Relaxed surfaces of CuAgPd2 (P4/mmm)

Miller indices refer to the conventional cell with roughly a = 2.9 Å, c = 7.0 Å. A slab's termination, or an adsorbate's site, needn't be the most stable one. Unless it was free, the lattice is the bulk crystal's, which may come from another functional.

A (001) slab (2 Ag, 2 Cu and 4 Pd atoms), relaxed in r2SCAN+rVV10 with the first 3 atoms held:
8
Lattice="2.7994 0 0 0 2.7994 0 0 0 27.0906" pbc="T T F"
Ag 0 0 12.538
Pd 1.4 1.4 14.552
Cu 0 0 16.215
Pd 1.4 1.4 7.21
Cu 0 0 8.855
Pd 1.4 1.4 10.524
Pd 1.4 1.4 17.881
Ag 0 0 19.865

A (103) slab (14 Ag, 14 Cu and 28 Pd atoms), relaxed in r2SCAN+rVV10:
56
Lattice="2.7994 0 0 0 22.3235 0 0 0 27.3077" pbc="T T F"
Ag 0 2.597 7.265
Pd 1.4 4.914 7.854
Pd 1.4 16.009 7.955
Cu 0 7.023 8.105
Cu 0 18.114 8.174
Pd 1.4 9.134 8.472
Pd 1.4 20.237 8.467
Ag 0 0.308 8.94
Ag 0 11.504 8.978
Pd 1.4 13.824 9.578
Pd 1.4 2.664 9.652
Cu 0 4.815 9.991
Cu 0 15.953 10.085
Pd 1.4 6.98 10.259
Pd 1.4 18.125 10.326
Ag 0 9.388 10.876
Ag 0 20.528 10.862
Pd 1.4 0.57 11.451
Pd 1.4 11.767 11.458
Cu 0 2.713 11.833
Cu 0 13.917 11.78
Pd 1.4 4.868 12.14
Pd 1.4 16.064 12.224
Ag 0 7.259 12.678
Ag 0 18.439 12.748
Pd 1.4 9.651 13.325
Pd 1.4 20.813 13.305
Cu 0 0.63 13.654
Cu 0 11.792 13.654
Pd 1.4 2.771 14.002
Pd 1.4 13.933 13.983
Ag 0 5.145 14.56
Ag 0 16.325 14.629
Pd 1.4 7.52 15.084
Pd 1.4 18.716 15.168
Cu 0 9.667 15.528
Cu 0 20.871 15.475
Pd 1.4 11.817 15.85
Pd 1.4 0.69 15.857
Ag 0 3.056 16.446
Ag 0 14.196 16.432
Pd 1.4 5.459 16.982
Pd 1.4 16.604 17.048
Cu 0 7.631 17.222
Cu 0 18.769 17.317
Pd 1.4 9.76 17.73
Pd 1.4 20.92 17.656
Ag 0 12.08 18.329
Ag 0 0.953 18.367
Pd 1.4 3.348 18.841
Pd 1.4 14.45 18.835
Cu 0 5.47 19.133
Cu 0 16.561 19.202
Pd 1.4 7.575 19.352
Pd 1.4 18.67 19.454
Ag 0 20.987 20.043

A (001) slab (8 Ag, 8 Cu and 16 Pd atoms), relaxed in r2SCAN+rVV10:
32
Lattice="2.7994 0 0 0 11.1976 0 0 0 29.1044" pbc="T T F"
Ag 0 8.409 7.379
Ag 0 11.187 7.379
Pd 1.4 1.519 9.179
Pd 1.4 4.199 9.152
Pd 1.4 6.879 9.179
Pd 1.4 9.798 9.357
Cu 0 0.156 10.856
Cu 0 2.882 10.884
Cu 0 5.516 10.884
Cu 0 8.243 10.856
Pd 1.4 9.798 12.395
Pd 1.4 1.465 12.56
Pd 1.4 4.199 12.632
Pd 1.4 6.933 12.56
Ag 0 8.409 14.465
Ag 0 11.187 14.465
Ag 0 2.81 14.639
Ag 0 5.588 14.639
Pd 1.4 1.334 16.544
Pd 1.4 7.064 16.544
Pd 1.4 9.798 16.473
Pd 1.4 4.199 16.709
Cu 0 2.644 18.248
Cu 0 5.754 18.248
Cu 0 8.481 18.22
Cu 0 11.115 18.22
Pd 1.4 4.199 19.747
Pd 1.4 1.28 19.925
Pd 1.4 7.118 19.925
Pd 1.4 9.798 19.952
Ag 0 2.81 21.725
Ag 0 5.589 21.725
